Relaxed structures: Fd-3m C(100) on Pcca BiGaO3(001)

9 cells of C(100) on 2 of BiGaO3(001), with [01-1] along [1-10]; the film is strained by +1.4% and −3.6% in the plane and +0.5% along its normal. The learned potential PET-MAD placed the film on the substrate, for up to three pairs of terminations. DFT then relaxed up to 6 Å on each side of the interface, with the rest of the substrate held and the rest of the film rigid, and the same atoms of each slab alone.

The interface (Bi16C144Ga16H18O48), relaxed in r2SCAN+rVV10:
242
Lattice="5.1431 5.4134 0 -5.1431 5.4134 0 0 0 48" pbc="T T F"
O -1.746 3.028 6.654
O -1.746 8.441 6.654
Bi -0.274 4.145 7.664
Bi -0.274 9.559 7.664
Ga -2.434 7.453 7.995
Ga 2.709 7.453 7.995
O 0.915 2.176 8.312
O 0.915 7.589 8.312
O -1.512 5.956 8.584
O 3.631 5.956 8.584
O -1.524 3.261 9.28
O -1.524 8.675 9.28
O -4.262 4.848 9.775
O 0.881 4.848 9.775
Bi -0.081 1.34 10.082
Bi -0.081 6.753 10.082
Ga -2.691 4.161 10.425
Ga 2.452 4.161 10.425
O 1.88 2.678 11.438
O 1.88 8.091 11.438
O -1.83 5.403 11.498
O 3.313 5.403 11.498
Ga -2.572 6.767 12.551
Ga 2.572 6.767 12.551
Bi 0 4.06 12.816
Bi 0 9.473 12.816
O -1.187 2.194 13.437
O -3.956 5.926 13.437
O 1.187 5.926 13.437
O -1.187 7.608 13.437
O 1.187 3.219 14.445
O -1.187 4.901 14.445
O 3.956 4.901 14.445
O 1.187 8.632 14.445
Bi 0 1.353 15.066
Bi 0 6.767 15.066
Ga -2.572 4.06 15.331
Ga 2.572 4.06 15.331
O -1.854 2.707 16.41
O -3.289 5.413 16.41
O 1.854 5.413 16.41
O -1.854 8.12 16.41
Ga -2.572 6.767 17.49
Ga 2.572 6.767 17.49
Bi 0 4.06 17.755
Bi 0 9.473 17.755
O 1.187 2.194 18.376
O -1.187 5.926 18.376
O 3.956 5.926 18.376
O 1.187 7.608 18.376
O -1.187 3.219 19.384
O -3.956 4.901 19.384
O 1.187 4.901 19.384
O -1.187 8.632 19.384
Bi 0 1.353 20.005
Bi 0 6.767 20.005
Ga -2.572 4.06 20.27
Ga 2.572 4.06 20.27
O -1.779 5.382 21.334
O 1.874 8.127 21.341
O 1.959 2.704 21.395
O 3.294 5.429 21.365
Ga -2.694 6.596 22.392
Ga 2.428 6.711 22.402
Bi -0.063 3.92 22.637
Bi -0.194 9.312 22.743
O -4.327 5.848 22.806
O 0.885 5.855 22.966
O -1.662 2.198 23.668
O -1.664 7.402 23.722
O -1.337 4.799 24.145
O 1.061 8.549 24.309
O 0.957 3.057 24.379
O 3.656 4.53 24.361
Bi -0.208 1.176 24.867
Ga -2.458 3.629 25.05
Bi -0.099 6.47 24.954
Ga 2.665 3.125 25.13
O -3.413 5.431 25.882
O 2.629 6.136 26.031
C -1.99 7.537 26.892
C -1.75 3.469 27.012
C -0.582 2.337 27.111
C -3.636 5.628 27.092
C 0.059 5.276 27.206
C 2.993 5.809 27.159
C 1.07 4.257 27.256
C 1.049 7.851 27.284
C 0.098 8.865 27.264
C -2.857 6.651 27.808
C 0.492 3.029 27.928
C -1.13 4.67 27.882
C 0.537 6.558 27.945
C 3.963 6.621 27.943
C -1.164 8.332 27.866
C 0.629 10.148 27.905
C 2.253 4.809 27.953
C 2.288 8.361 27.953
C 1.403 2.106 28.761
C 3.135 3.878 28.785
C -2 5.658 28.759
C 4.85 5.674 28.788
C -3.661 3.897 28.885
C -0.335 3.853 28.919
C 1.431 5.738 28.908
C -0.364 7.41 28.865
C 3.081 7.452 28.893
C 0.568 1.172 29.687
C 2.268 2.975 29.692
C -2.852 4.794 29.732
C 3.991 4.773 29.7
C -1.18 6.547 29.734
C 0.553 8.373 29.739
C -1.176 2.955 29.767
C 0.541 4.783 29.761
C 2.268 6.582 29.789
C -0.302 2.057 30.625
C -2.014 3.875 30.642
C 1.415 3.875 30.622
C -3.722 5.689 30.614
C -0.312 5.673 30.643
C 3.135 5.671 30.635
C -2.031 7.475 30.614
C 1.405 7.485 30.648
C -0.303 9.285 30.618
C 0.554 2.969 31.521
C -1.16 4.774 31.521
C 2.269 4.774 31.521
C -2.874 6.578 31.521
C 0.554 6.578 31.521
C 3.983 6.578 31.521
C -1.16 8.383 31.521
C 2.269 8.383 31.521
C 0.554 10.187 31.521
C 1.411 2.067 32.415
C -0.303 3.872 32.415
C 3.126 3.872 32.415
C -2.017 5.676 32.415
C 1.411 5.676 32.415
C 4.84 5.676 32.415
C -0.303 7.48 32.415
C 3.126 7.48 32.415
C 1.411 9.285 32.415
C 0.554 1.165 33.309
C -1.16 2.969 33.309
C 2.269 2.969 33.309
C -2.874 4.774 33.309
C 0.554 4.774 33.309
C 3.983 4.774 33.309
C -1.16 6.578 33.309
C 2.269 6.578 33.309
C 0.554 8.383 33.309
C -0.303 2.067 34.203
C -2.017 3.872 34.203
C 1.411 3.872 34.203
C -3.732 5.676 34.203
C -0.303 5.676 34.203
C 3.126 5.676 34.203
C -2.017 7.48 34.203
C 1.411 7.48 34.203
C -0.303 9.285 34.203
C 0.554 2.969 35.097
C -1.16 4.774 35.097
C 2.269 4.774 35.097
C -2.874 6.578 35.097
C 0.554 6.578 35.097
C 3.983 6.578 35.097
C -1.16 8.383 35.097
C 2.269 8.383 35.097
C 0.554 10.187 35.097
C 1.411 2.067 35.991
C -0.303 3.872 35.991
C 3.126 3.872 35.991
C -2.017 5.676 35.991
C 1.411 5.676 35.991
C 4.84 5.676 35.991
C -0.303 7.48 35.991
C 3.126 7.48 35.991
C 1.411 9.285 35.991
C 0.554 1.165 36.881
C -1.161 2.97 36.881
C 2.268 2.97 36.881
C -2.875 4.774 36.881
C 0.554 4.774 36.881
C 3.982 4.774 36.881
C -1.161 6.579 36.881
C 2.268 6.579 36.881
C 0.554 8.383 36.881
C -0.303 2.067 37.773
C -2.017 3.872 37.773
C 1.411 3.872 37.773
C -3.732 5.676 37.773
C -0.303 5.676 37.773
C 3.126 5.676 37.773
C -2.017 7.481 37.773
C 1.411 7.481 37.773
C -0.303 9.285 37.773
C 0.553 2.971 38.66
C -1.161 4.776 38.66
C 2.268 4.776 38.66
C -2.876 6.58 38.66
C 0.553 6.58 38.66
C 3.982 6.58 38.66
C -1.161 8.384 38.66
C 2.268 8.384 38.66
C 0.553 10.189 38.66
C 1.412 2.075 39.562
C -0.303 3.879 39.562
C 3.126 3.879 39.562
C -2.017 5.684 39.562
C 1.412 5.684 39.562
C 4.841 5.684 39.562
C -0.303 7.488 39.562
C 3.126 7.488 39.562
C 1.412 9.293 39.562
C 0.656 1.066 40.402
C -1.058 2.87 40.402
C 2.371 2.87 40.402
C -2.772 4.675 40.402
C 0.656 4.675 40.402
C 4.085 4.675 40.402
C -1.058 6.479 40.402
C 2.371 6.479 40.402
C 0.656 8.284 40.402
H -0.276 2.247 40.672
H -1.99 4.051 40.672
H 1.438 4.051 40.672
H -3.705 5.856 40.672
H -0.276 5.856 40.672
H 3.153 5.856 40.672
H -1.99 7.66 40.672
H 1.438 7.66 40.672
H -0.276 9.465 40.672
H 0.318 1.294 41.413
H -1.396 3.099 41.413
H 2.033 3.099 41.413
H -3.11 4.903 41.413
H 0.318 4.903 41.413
H 3.747 4.903 41.413
H -1.396 6.707 41.413
H 2.033 6.707 41.413
H 0.318 8.512 41.413

The strained slab of Fd-3m C(100) alone (C144H18), relaxed in r2SCAN+rVV10:
162
Lattice="5.1431 5.4134 0 -5.1431 5.4134 0 0 0 28" pbc="T T F"
C -1.975 4.127 6.801
C -0.264 5.932 6.799
C 1.45 7.738 6.803
C 0.277 1.781 6.989
C 1.99 3.584 6.992
C 3.708 5.386 6.996
C -3.88 6.225 7.008
C -2.166 8.029 7.009
C -0.449 9.83 7.006
C -2.633 3.04 7.579
C -0.918 4.844 7.579
C 0.791 6.649 7.579
C -0.892 1.199 7.701
C 0.82 3.002 7.701
C 2.533 4.807 7.703
C -4.416 4.994 7.694
C -2.702 6.8 7.697
C -0.988 8.604 7.695
C -1.786 2.152 8.526
C -3.521 4.043 8.516
C -0.072 3.957 8.527
C -1.806 5.847 8.516
C 1.641 5.764 8.526
C -0.092 7.655 8.519
C -0.087 0.389 8.74
C 1.627 2.194 8.743
C 3.342 4.001 8.742
C -0.934 3.071 9.442
C -2.644 4.91 9.432
C 0.78 4.877 9.441
C -0.93 6.715 9.432
C 2.494 6.681 9.442
C 0.786 8.521 9.434
C 0.771 1.29 9.574
C 2.487 3.096 9.574
C 4.201 4.901 9.576
C -1.788 3.992 10.347
C -0.075 5.797 10.346
C 1.64 7.601 10.347
C -0.089 2.2 10.404
C 1.625 4.004 10.403
C -3.499 5.796 10.396
C 3.34 5.809 10.404
C -1.785 7.601 10.396
C -0.071 9.406 10.397
C -0.934 1.288 11.275
C -2.648 3.092 11.275
C 0.78 3.092 11.275
C -4.363 4.897 11.275
C -0.934 4.897 11.275
C 2.495 4.897 11.275
C -2.648 6.701 11.275
C 0.78 6.701 11.275
C -0.934 8.506 11.275
C -0.077 0.386 12.169
C -1.791 2.19 12.169
C 1.638 2.19 12.169
C -3.505 3.994 12.169
C -0.077 3.994 12.169
C 3.352 3.994 12.169
C -1.791 5.799 12.169
C 1.638 5.799 12.169
C -0.077 7.603 12.169
C 0.78 1.288 13.063
C -0.934 3.092 13.063
C 2.495 3.092 13.063
C -2.648 4.897 13.063
C 0.78 4.897 13.063
C 4.209 4.897 13.063
C -0.934 6.701 13.063
C 2.495 6.701 13.063
C 0.78 8.506 13.063
C -0.077 2.19 13.957
C -1.791 3.994 13.957
C 1.638 3.994 13.957
C -3.505 5.799 13.957
C -0.077 5.799 13.957
C 3.352 5.799 13.957
C -1.791 7.603 13.957
C 1.638 7.603 13.957
C -0.077 9.408 13.957
C -0.934 1.288 14.851
C -2.648 3.092 14.851
C 0.78 3.092 14.851
C -4.363 4.897 14.851
C -0.934 4.897 14.851
C 2.495 4.897 14.851
C -2.648 6.701 14.851
C 0.78 6.701 14.851
C -0.934 8.506 14.851
C -0.077 0.386 15.745
C -1.791 2.19 15.745
C 1.638 2.19 15.745
C -3.505 3.994 15.745
C -0.077 3.994 15.745
C 3.352 3.994 15.745
C -1.791 5.799 15.745
C 1.638 5.799 15.745
C -0.077 7.603 15.745
C 0.78 1.288 16.634
C -0.935 3.093 16.634
C 2.494 3.093 16.634
C -2.649 4.897 16.634
C 0.78 4.897 16.634
C 4.209 4.897 16.634
C -0.935 6.702 16.634
C 2.494 6.702 16.634
C 0.78 8.506 16.634
C -0.077 2.19 17.527
C -1.791 3.995 17.527
C 1.638 3.995 17.527
C -3.505 5.799 17.527
C -0.077 5.799 17.527
C 3.352 5.799 17.527
C -1.791 7.604 17.527
C 1.638 7.604 17.527
C -0.077 9.408 17.527
C -0.935 1.29 18.413
C -2.649 3.094 18.413
C 0.779 3.094 18.413
C -4.364 4.899 18.413
C -0.935 4.899 18.413
C 2.494 4.899 18.413
C -2.649 6.703 18.413
C 0.779 6.703 18.413
C -0.935 8.507 18.413
C -0.076 0.393 19.315
C -1.791 2.198 19.315
C 1.638 2.198 19.315
C -3.505 4.002 19.315
C -0.076 4.002 19.315
C 3.352 4.002 19.315
C -1.791 5.807 19.315
C 1.638 5.807 19.315
C -0.076 7.611 19.315
C 0.883 1.189 20.155
C -0.832 2.994 20.155
C 2.597 2.994 20.155
C -2.546 4.798 20.155
C 0.883 4.798 20.155
C 4.312 4.798 20.155
C -0.832 6.602 20.155
C 2.597 6.602 20.155
C 0.883 8.407 20.155
H -0.05 2.37 20.425
H -1.764 4.174 20.425
H 1.665 4.174 20.425
H -3.478 5.979 20.425
H -0.05 5.979 20.425
H 3.379 5.979 20.425
H -1.764 7.783 20.425
H 1.665 7.783 20.425
H -0.05 9.588 20.425
H 0.545 1.417 21.167
H -1.17 3.221 21.167
H 2.259 3.221 21.167
H -2.884 5.026 21.167
H 0.545 5.026 21.167
H 3.973 5.026 21.167
H -1.17 6.83 21.167
H 2.259 6.83 21.167
H 0.545 8.635 21.167
